Relaxed crystal structures

MnPd5Ge (P4/mmm), relaxed in r2SCAN:
{"group": "P4/mmm", "cell": {"a": 3.972, "c": 6.875}, "sites": [["Mn", "1a", 0, 0, 0], ["Pd", "1c", 0.5, 0.5, 0], ["Pd", "4i", 0, 0.5, 0.2826], ["Ge", "1d", 0.5, 0.5, 0.5]]}
